Relaxed structures: BiNO2F6

In BiNO2F6, every O atom was replaced by S or Se. Each began in the structure of BiNO2F6, and the atoms and the lattice relaxed within its symmetry.

BiNO2F6 (Cmmm), relaxed in rev-vdW-DF2 (VASP) (doubtful: two programs disagree under rev-vdW-DF2):
{"group": "Cmmm", "cell": {"a": 7.004, "b": 7.032, "c": 5.779}, "sites": [["Bi", "2a", 0, 0, 0], ["F", "4g", 0.2113, 0.5, 0], ["F", "8n", 0, 0.1987, 0.2569], ["N", "2c", 0, 0.5, 0.5], ["O", "4h", 0.1624, 0.5, 0.5]]}

BiNO2F6 (Cmmm), relaxed in r2SCAN+D3(BJ) (VASP) (doubtful: two programs disagree under rev-vdW-DF2):
{"group": "Cmmm", "cell": {"a": 6.876, "b": 6.91, "c": 5.725}, "sites": [["Bi", "2a", 0, 0, 0], ["F", "4g", 0.2093, 0.5, 0], ["F", "8n", 0, 0.1997, 0.2567], ["N", "2c", 0, 0.5, 0.5], ["O", "4h", 0.1644, 0.5, 0.5]]}

BiNO2F6 (Cmmm), relaxed in LDA (SIESTA) (doubtful: it relaxed to a cell whose proportions differ from the given one's by over 8%):
{"group": "Cmmm", "cell": {"a": 6.485, "b": 6.782, "c": 5.658}, "sites": [["Bi", "2a", 0, 0, 0], ["F", "4g", 0.1887, 0.5, 0], ["F", "8n", 0, 0.2014, 0.2682], ["N", "2c", 0, 0.5, 0.5], ["O", "4h", 0.1768, 0.5, 0.5]]}

BiNS2F6 (Cmmm), relaxed in rev-vdW-DF2 (VASP) (doubtful: two programs disagree under rev-vdW-DF2):
{"group": "Cmmm", "cell": {"a": 7.388, "b": 7.473, "c": 6.27}, "sites": [["Bi", "2a", 0, 0, 0], ["F", "4g", 0.2258, 0.5, 0], ["F", "8n", 0, 0.1848, 0.2404], ["N", "2c", 0, 0.5, 0.5], ["S", "4h", 0.2017, 0.5, 0.5]]}

BiNS2F6 (Cmmm), relaxed in LDA (SIESTA) (doubtful: it relaxed to a cell whose proportions differ from the given one's by over 8%):
{"group": "Cmmm", "cell": {"a": 6.89, "b": 7.061, "c": 6.164}, "sites": [["Bi", "2a", 0, 0, 0], ["F", "4g", 0.2062, 0.5, 0], ["F", "8n", 0, 0.1916, 0.2496], ["N", "2c", 0, 0.5, 0.5], ["S", "4h", 0.219, 0.5, 0.5]]}

BiNSe2F6 (Cmmm), unstable to distortion according to a learned potential, relaxed in rev-vdW-DF2 (VASP) (doubtful: two programs disagree under rev-vdW-DF2):
{"group": "Cmmm", "cell": {"a": 7.419, "b": 7.78, "c": 6.435}, "sites": [["Bi", "2a", 0, 0, 0], ["F", "4i", 0, 0.2607, 0], ["F", "8o", 0.1854, 0, 0.2354], ["N", "2c", 0, 0.5, 0.5], ["Se", "4j", 0, 0.2871, 0.5]]}

BiNSe2F6 (Cmmm), unstable to distortion according to a learned potential, relaxed in r2SCAN+D3(BJ) (VASP) (doubtful: two programs disagree under rev-vdW-DF2):
{"group": "Cmmm", "cell": {"a": 7.303, "b": 7.752, "c": 6.394}, "sites": [["Bi", "2a", 0, 0, 0], ["F", "4i", 0, 0.2586, 0], ["F", "8o", 0.1866, 0, 0.2335], ["N", "2c", 0, 0.5, 0.5], ["Se", "4j", 0, 0.2885, 0.5]]}

BiNSe2F6 (Cmmm), unstable to distortion according to a learned potential, relaxed in LDA (SIESTA) (doubtful: it relaxed to a cell whose proportions differ from the given one's by over 8%):
{"group": "Cmmm", "cell": {"a": 6.787, "b": 7.301, "c": 6.37}, "sites": [["Bi", "2a", 0, 0, 0], ["F", "4i", 0, 0.2795, 0], ["F", "8o", 0.1965, 0, 0.2479], ["N", "2c", 0, 0.5, 0.5], ["Se", "4j", 0, 0.2702, 0.5]]}
